Relaxed structures: Ta3WS6Te2

In Ta3WS6Te2, one S atom in 24 (next to 2 Ta and 1 W) was replaced by P or Se. All runs used one cell of 48 atoms, in which the atoms and the lattice relaxed.

Ta3WS6Te2 (P1), relaxed in rVV10:
48
Lattice="-6.7284 -0.0047 -5.8971 -6.7317 0.0018 5.9008 1.6845 13.1674 2.9563" pbc="T T T"
S -6.727 5.081 -3.981
W -8.413 -0.004 -3.037
W -5.048 -0.003 -3.038
Ta -5.045 6.564 -2.998
S -10.095 1.517 -2.065
S -6.73 1.518 -2.066
S -3.365 1.519 -2.067
Te -8.409 4.511 -1.054
Te -5.044 4.512 -1.055
S -8.411 8.079 -1.033
S -5.046 8.079 -1.034
Ta -10.097 -0.003 -0.054
Ta -6.732 -0.002 -0.055
Ta -3.367 -0.001 -0.056
Ta -10.093 6.597 -0.047
Ta -6.728 6.597 -0.048
Ta -3.363 6.598 -0.048
S -11.779 1.553 0.944
S -8.414 1.554 0.943
S -5.049 1.555 0.942
S -1.684 1.555 0.941
S -8.41 11.644 0.892
S -5.045 11.644 0.891
S -1.68 11.645 0.89
S -10.093 5.083 1.918
S -6.728 5.084 1.918
S -3.363 5.085 1.917
Te -10.093 8.651 1.895
Te -6.728 8.652 1.894
Te -3.363 8.653 1.893
Te 0.002 8.653 1.892
W -8.415 0 2.862
W -5.05 0 2.861
Ta -8.411 6.567 2.902
Ta -5.046 6.568 2.901
Ta -1.681 6.568 2.9
S -6.732 1.521 3.833
S -10.094 11.609 3.902
S -6.729 11.61 3.901
S -3.364 11.611 3.9
S 0.001 11.611 3.899
Te -8.411 4.515 4.845
Te -5.046 4.515 4.844
S -8.412 8.082 4.866
S -5.047 8.083 4.865
Ta -6.733 0.001 5.844
Ta -6.73 6.601 5.851
S -5.046 11.648 6.79

P substituting for S (next to 2 Ta and 1 W) in Ta3WS6Te2 (P1), 1 in 24, relaxed in rVV10:
48
Lattice="-6.7411 0.0161 -5.907 -6.7417 -0.0241 5.9076 1.6927 13.0716 2.9097" pbc="T T T"
S -6.739 5.074 -3.997
Ta -5.057 6.544 -2.988
S -10.104 1.51 -2.101
S -6.748 1.512 -2.103
S -3.377 1.509 -2.101
Te -8.421 4.477 -1.056
Te -5.052 4.48 -1.062
S -8.419 8.055 -1.022
S -5.058 8.054 -1.023
W -6.733 13.065 -0.175
W -3.372 13.069 -0.163
Ta -10.107 6.562 -0.046
Ta -6.739 6.559 -0.049
Ta -3.374 6.562 -0.042
S -8.415 11.541 0.794
S -5.049 11.544 0.793
S -1.694 11.54 0.818
S -11.801 1.542 0.93
S -8.427 1.525 0.925
S -5.052 1.545 0.93
S -1.686 1.548 0.915
S -6.736 5.044 1.915
S -10.106 5.054 1.918
S -3.369 5.051 1.92
Te -10.113 8.6 1.902
Te -6.737 8.629 1.928
Te -3.365 8.604 1.902
Te 0.001 8.597 1.896
Ta -8.435 13.038 2.824
Ta -5.031 13.042 2.823
Ta -1.678 13.066 2.827
Ta -8.41 6.531 2.909
Ta -5.061 6.532 2.911
Ta -1.681 6.525 2.921
S -6.735 1.484 3.805
S -10.125 11.494 3.828
P -6.732 11.51 3.801
S -3.342 11.499 3.827
S 0.008 11.508 3.813
Te -8.425 4.462 4.84
Te -5.05 4.463 4.842
S -8.434 8.034 4.882
S -5.049 8.039 4.882
W -6.734 13.007 5.749
W -3.349 13.048 5.745
Ta -6.74 6.542 5.837
S -5.03 11.519 6.725
Ta -5.049 13.044 8.737

P substituting for S (next to 2 Ta and 1 W) in Ta3WS6Te2 (P1), 1 in 24, relaxed in HSE06+D3(BJ) (doubtful: the cells may differ in a second way, such as a distortion that only some of them made, so their differences needn't come from the stated change):
48
Lattice="-6.523 0.0277 -5.7413 -6.5225 -0.0289 5.7408 1.6319 12.2981 2.8072" pbc="T T T"
S -6.521 4.719 -3.92
Ta -4.966 6.188 -2.807
S -9.776 1.483 -2.07
S -6.534 1.489 -2.07
S -3.256 1.477 -2.077
Te -8.153 4.138 -1.004
Te -4.885 4.144 -1.018
S -8.13 7.722 -0.953
S -4.902 7.721 -0.951
W -6.526 12.295 -0.229
W -3.268 12.299 -0.206
Ta -6.518 6.167 -0.093
Ta -9.739 6.186 0.028
Ta -3.302 6.178 0.044
S -8.152 10.797 0.719
S -4.893 10.803 0.718
S -1.649 10.782 0.743
S -11.425 1.527 0.885
S -8.157 1.469 0.877
S -4.886 1.525 0.892
S -1.633 1.52 0.862
Te -0.002 8.139 1.811
S -6.518 4.609 1.852
S -9.802 4.699 1.905
S -3.24 4.68 1.91
Te -9.806 8.153 1.87
Te -3.235 8.155 1.874
Te -6.515 8.261 1.934
Ta -8.187 12.263 2.695
Ta -4.863 12.268 2.695
Ta -1.636 12.285 2.694
Ta -8.065 6.161 2.816
Ta -4.966 6.156 2.815
Ta -1.557 6.148 2.936
P -6.522 10.715 3.614
S -6.534 1.451 3.67
S -9.805 10.74 3.688
S -3.243 10.745 3.69
S -0.002 10.745 3.657
Te -4.869 4.15 4.696
Te -8.173 4.154 4.692
S -8.198 7.652 4.748
S -4.845 7.659 4.748
W -6.528 12.211 5.54
W -3.254 12.27 5.541
Ta -6.516 6.17 5.56
S -4.878 10.755 6.484
Ta -4.89 12.257 8.436

Se substituting for S (next to 2 Ta and 1 W) in Ta3WS6Te2 (P1), 1 in 24, relaxed in rVV10:
48
Lattice="-6.7379 -0.0307 -5.9052 -6.7413 0.0303 5.9091 1.6844 13.2028 3.0199" pbc="T T T"
S -6.738 5.063 -3.969
W -8.425 0 -3.027
W -5.055 0.001 -3.023
Ta -5.058 6.557 -3
S -10.109 1.523 -2.057
S -6.74 1.524 -2.058
S -3.371 1.53 -2.056
S -6.739 11.64 -1.918
Te -8.428 4.511 -1.035
Te -5.046 4.516 -1.041
S -8.425 8.073 -1.033
S -5.052 8.074 -1.034
Ta -10.134 0.002 -0.049
Ta -6.719 0.003 -0.05
Ta -3.368 0.023 -0.033
Ta -10.111 6.606 -0.028
Ta -6.738 6.594 -0.049
Ta -3.367 6.605 -0.029
S -8.426 1.515 0.955
S -11.793 1.575 0.958
S -5.059 1.576 0.956
S -1.686 1.583 0.96
S -8.429 11.686 0.966
S -5.05 11.686 0.965
S -1.692 11.692 0.994
S -10.108 5.102 1.941
S -6.74 5.101 1.935
S -3.37 5.1 1.939
Te -10.109 8.672 1.902
Te -6.739 8.656 1.879
Te -3.367 8.672 1.901
Te 0 8.676 1.9
W -8.427 0.025 2.92
W -5.057 0.031 2.884
Ta -8.422 6.59 2.916
Ta -5.057 6.589 2.911
Ta -1.68 6.584 2.909
S -6.739 1.56 3.852
Se -6.741 11.48 4.003
S -10.127 11.665 3.993
S -3.356 11.666 3.991
Te -8.422 4.551 4.871
Te -5.057 4.551 4.871
S -8.425 8.109 4.877
S -5.056 8.108 4.874
Ta -6.746 0.054 5.876
Ta -6.74 6.638 5.878
S -5.05 11.722 6.902

Se substituting for S (next to 2 Ta and 1 W) in Ta3WS6Te2 (P1), 1 in 24, relaxed in HSE06+D3(BJ) (doubtful: the cells may differ in a second way, such as a distortion that only some of them made, so their differences needn't come from the stated change):
48
Lattice="-6.5116 -0.0292 -5.7404 -6.5122 0.022 5.7412 1.6348 12.4723 2.928" pbc="T T T"
S -6.496 4.712 -3.825
W -8.146 -0.002 -2.955
W -4.888 -0.004 -2.955
Ta -4.797 6.205 -2.87
S -9.774 1.497 -2.012
S -6.514 1.489 -2.016
S -3.264 1.508 -2.009
S -6.507 10.923 -1.874
Te -8.12 4.186 -1
Te -4.879 4.185 -1.014
S -8.104 7.732 -0.989
S -4.899 7.764 -0.996
Ta -9.787 6.246 -0.171
Ta -3.277 6.247 -0.152
Ta -9.789 -0.002 -0.059
Ta -6.501 -0.004 -0.056
Ta -3.252 0.018 -0.046
Ta -6.48 6.214 0.033
S -11.399 1.548 0.922
S -8.144 1.507 0.925
S -4.89 1.551 0.923
S -1.631 1.562 0.93
S -8.137 10.975 0.917
S -4.877 10.974 0.916
S -1.628 10.985 0.942
S -9.75 4.736 1.843
S -3.238 4.704 1.85
Te -9.756 8.23 1.822
Te -6.522 8.213 1.842
Te -3.245 8.245 1.835
S -6.513 4.73 1.915
Te 0.002 8.239 1.868
W -8.146 0.021 2.82
W -4.887 0.021 2.787
Ta -4.796 6.216 2.831
Ta -8.188 6.22 2.921
Ta -1.69 6.212 2.889
S -6.511 1.523 3.728
Se -6.508 10.783 3.883
S -9.779 10.938 3.86
S -3.235 10.942 3.86
Te -8.12 4.214 4.746
Te -4.895 4.224 4.726
S -4.911 7.77 4.73
S -8.124 7.78 4.765
Ta -6.524 0.039 5.694
Ta -6.508 6.263 5.789
S -4.875 11.003 6.682
